Relaxed surfaces of In14CrGe6S28 (P1)

Miller indices refer to the conventional cell with roughly a = 10.3 Å, b = 11.3 Å, c = 12.0 Å, alpha = 94.4°, beta = 114.1°, gamma = 111.8°. A slab's termination, or an adsorbate's site, needn't be the most stable one. Unless it was free, the lattice is the bulk crystal's, which may come from another functional.

A (011) slab (2 Cr, 12 Ge, 28 In and 56 S atoms, net moment 6 μB), relaxed in r2SCAN with the first 35 atoms held:
98
Lattice="10.1873 0 0 0.7304 17.3027 0 0 0 27.2716" pbc="T T F"
S 5.385 5.723 11.812
S 8.458 7.959 11.819
S 4.617 9.264 11.84
S 7.445 11.724 11.801
S 2.406 3.15 11.922
S 4.328 12.957 11.924
S 7.398 15.442 11.948
S 9.68 0.655 11.964
S 1.774 7.09 11.96
S 1.346 10.533 11.976
S 8.899 4.538 12.209
S 0.655 14.535 12.229
S 5.973 2.06 12.301
S 3.789 16.955 12.253
Ge 9.842 6.529 13.331
Ge 5.615 11.152 13.253
Ge 2.775 8.782 13.42
Ge 3.998 1.467 13.627
Ge 8.83 14.02 13.576
In 1.638 16.424 13.645
Ge 7.017 3.872 13.663
S 8.319 2.308 15.304
S 1.18 4.739 15.265
S 4.183 7.2 15.312
S 7.193 9.646 15.304
S 10.199 12.055 15.299
S 2.898 14.6 15.289
S 9.643 15.659 15.263
S 6.029 17.191 15.304
S 1.642 0.572 15.606
S 6.722 13.26 15.698
S 7.949 5.828 15.847
S 0.774 8.29 15.842
S 4.936 3.338 15.926
S 3.747 10.761 15.866
In 5.759 8.101 6.974
Ge 1.743 13.048 7.88
S 1.301 1.392 8.802
S 4.323 3.797 8.796
S 10.352 8.916 8.786
S 3.162 11.323 8.768
S 6.175 13.787 8.786
S 9.179 16.296 8.766
S 7.184 6.379 8.858
S 0.852 5.012 9.207
S 4.011 7.473 9.18
S 6.739 9.634 9.188
S 5.021 0.013 9.352
S 8.052 2.531 9.363
S 10.038 12.468 9.406
S 2.665 14.764 9.393
In 9.475 6.779 9.781
In 5.512 11.68 9.917
In 8.358 14.26 9.882
In 1.13 16.701 9.934
In 3.437 1.789 10.017
In 2.345 9.145 10.025
In 6.429 4.239 10.059
In 3.112 5.284 10.539
Cr 6.004 7.719 10.536
In 7.238 0.459 10.625
In 10.305 2.945 10.598
In 9.088 10.157 10.642
In 5.065 15.255 10.691
In 1.981 12.76 11.082
In 0.412 2.671 16.289
In 5.1 14.961 16.339
In 7.554 0.179 16.374
In 3.361 5.178 16.395
In 6.375 7.638 16.646
In 9.326 9.976 16.564
In 2.07 12.323 16.839
Cr 1.725 15.941 16.941
In 8.969 13.522 17.061
In 4.165 1.209 17.233
In 10.131 6.318 17.19
In 5.929 11.103 17.185
In 7.076 3.827 17.316
In 2.978 8.735 17.266
S 9.72 0.193 18.238
S 0.981 14.115 18.239
S 3.865 16.343 18.217
S 2.447 2.702 18.412
S 9.49 3.811 18.383
S 2.307 6.311 18.434
S 4.592 13.046 18.443
S 7.535 15.376 18.38
S 6.488 1.424 18.456
S 5.259 8.939 18.471
S 8.266 11.44 18.451
S 8.787 7.991 18.582
S 1.535 10.39 18.66
S 5.581 5.291 18.782
Ge 0.429 2.082 19.63
Ge 5.325 14.826 19.635
Ge 8.517 17.061 19.73
Ge 3.617 4.726 19.79
Ge 9.712 9.82 19.805

A (011) slab (4 Cr, 24 Ge, 56 In and 112 S atoms, net moment 12 μB), relaxed in r2SCAN with the first 70 atoms held:
196
Lattice="17.3181 0 0 -0.8594 20.3566 0 0 0 27.3079" pbc="T T F"
S 7.879 2.064 11.819
S 11.598 3.235 11.801
S 5.515 5.039 11.812
S 9.021 5.956 11.84
S 7.45 12.242 11.819
S 11.168 13.413 11.801
S 5.086 15.218 11.812
S 8.592 16.134 11.84
S 15.31 3.438 11.948
S 12.698 6.401 11.924
S 2.819 7.907 11.922
S 14.881 13.617 11.948
S 12.269 16.579 11.924
S 2.389 18.085 11.922
S 0.633 0.534 11.964
S 6.729 8.705 11.96
S 10.15 9.278 11.976
S 0.203 10.712 11.964
S 6.299 18.883 11.96
S 9.721 19.456 11.976
S 4.479 1.478 12.209
S 14.12 10.137 12.229
S 4.05 11.656 12.209
S 13.69 20.315 12.229
S 1.88 4.297 12.301
S 16.67 7.108 12.253
S 1.45 14.476 12.301
S 16.241 17.286 12.253
Ge 6.509 0.62 13.331
Ge 10.949 5.039 13.253
Ge 6.079 10.799 13.331
Ge 10.519 15.217 13.253
Ge 8.462 7.776 13.42
Ge 8.032 17.955 13.42
Ge 13.95 1.948 13.576
Ge 1.205 6.245 13.627
In 16.049 9.235 13.645
Ge 13.52 12.126 13.576
Ge 0.775 16.424 13.627
In 15.62 19.413 13.645
Ge 3.734 3.331 13.663
Ge 3.305 13.509 13.663
S 12.045 0.497 15.299
S 15.622 1.204 15.263
S 2.227 1.964 15.304
S 9.511 3.399 15.304
S 17.001 4.88 15.304
S 6.94 6.302 15.312
S 14.28 7.898 15.289
S 4.355 9.199 15.265
S 11.615 10.675 15.299
S 15.192 11.383 15.263
S 1.797 12.142 15.304
S 9.081 13.577 15.304
S 16.571 15.058 15.304
S 6.511 16.481 15.312
S 13.85 18.077 15.289
S 3.925 19.377 15.265
S 0.211 8.562 15.606
S -0.219 18.74 15.606
S 13.102 4.021 15.698
S 12.673 14.2 15.698
S 5.729 2.482 15.847
S 7.886 9.755 15.842
S 5.299 12.66 15.847
S 7.456 19.933 15.842
S 3.114 5.388 15.926
S 10.48 6.889 15.866
S 2.684 15.566 15.926
S 10.05 17.067 15.866
In 7.916 4.753 7.418
Ge 12.284 19.188 7.871
S 13.572 4.573 8.747
S 8.409 10.346 8.724
S 8.974 0.222 8.816
S 16.231 1.695 8.765
S 3.545 6.044 8.811
S 10.98 7.469 8.781
S 1.01 8.965 8.806
S 15.795 11.865 8.813
S 5.856 13.46 8.805
S 13.207 14.782 8.789
S 3.124 16.188 8.769
S 10.653 17.703 8.824
S 0.602 19.112 8.803
S 6.235 3.252 8.9
S 4.598 9.551 9.238
S 9.048 14.018 9.188
S 6.77 16.664 9.153
S 4.189 19.72 9.211
S 9.49 3.823 9.267
S 7.197 6.466 9.258
S 12.475 0.678 9.424
S 2.438 2.236 9.389
S -0.197 5.142 9.373
S 14.511 8.085 9.376
S 11.92 10.977 9.366
S 2.008 12.442 9.368
S -0.627 15.347 9.375
S 14.034 18.316 9.386
In 6.309 11.221 9.75
In 6.792 0.94 9.775
In 14.164 2.471 9.881
In 11.479 5.295 9.891
In 13.684 12.574 9.889
In 11.05 15.282 9.889
In 15.884 19.932 9.918
In 1.469 6.853 10
In 8.924 8.241 9.976
In 16.254 9.713 9.958
In 3.737 14.08 9.983
In 1.11 16.977 10.004
In 8.381 18.339 9.973
In 4.012 3.976 10.087
In 9.699 11.745 10.475
Cr 7.112 14.674 10.487
In 4.61 17.425 10.472
In 0.3 2.952 10.629
Cr 7.538 4.472 10.598
In 14.983 5.881 10.585
In 4.94 7.345 10.573
In 2.486 10.211 10.577
In -0.116 13.12 10.611
In 2.084 20.338 10.597
In 12.361 8.757 10.653
In 14.582 15.913 10.687
In 10.157 1.42 10.753
In 11.976 18.887 11.037
In 14.375 15.84 16.236
In 0.044 2.629 16.347
In 14.763 5.716 16.294
In 2.238 9.888 16.252
In -0.364 12.786 16.346
In 1.802 20.051 16.275
In 4.86 7.051 16.361
In 4.436 17.21 16.384
In 11.702 18.735 16.43
In 9.934 1.287 16.513
In 7.45 4.161 16.483
In 9.516 11.45 16.548
In 7.033 14.273 16.64
In 12.003 8.617 16.806
In 13.51 1.792 17.019
Cr 15.576 9.109 16.964
In 13.037 11.92 17.056
In 10.46 14.858 17.145
Cr 15.195 19.215 17.075
In 6.248 0.279 17.174
In 10.984 4.73 17.154
In 0.936 6.054 17.237
In 8.428 7.621 17.243
In 5.869 10.494 17.187
In 7.934 17.678 17.195
In 3.656 3.249 17.294
In 3.252 13.429 17.299
In 0.517 16.187 17.271
S 16.026 6.901 18.243
S 13.696 9.756 18.26
S -0.26 10.589 18.309
S 15.532 16.859 18.294
S 13.128 19.808 18.27
S 0.209 0.398 18.354
S 3.789 0.833 18.371
S 11.328 2.309 18.411
S 15.231 3.176 18.421
S 1.238 3.705 18.429
S 8.677 5.222 18.415
S 5.957 8.082 18.418
S 3.337 10.985 18.362
S 10.91 12.572 18.443
S 0.805 13.851 18.435
S 1.913 17.981 18.449
S 5.545 18.29 18.422
S 12.738 6.081 18.546
S 2.38 7.751 18.52
S 14.723 13.4 18.511
S 8.282 15.47 18.457
S 7.464 11.888 18.615
S 10.005 9.047 18.689
S 12.184 16.321 18.745
S 7.955 1.533 18.774
S 9.658 19.119 18.817
S 4.598 14.953 18.86
S 4.972 4.734 18.961
Ge 14.578 5.375 19.657
Ge 1.693 9.811 19.67
Ge 1.274 19.975 19.687
Ge 17.013 2.327 19.764
Ge 4.399 6.831 19.842
Ge 9.338 11.047 19.806
Ge 16.539 12.499 19.773
Ge 14.227 15.479 19.789
Ge 3.98 16.911 19.807
Ge 9.921 0.854 19.925
Ge 11.744 18.434 19.871
In 7.308 3.827 20.496
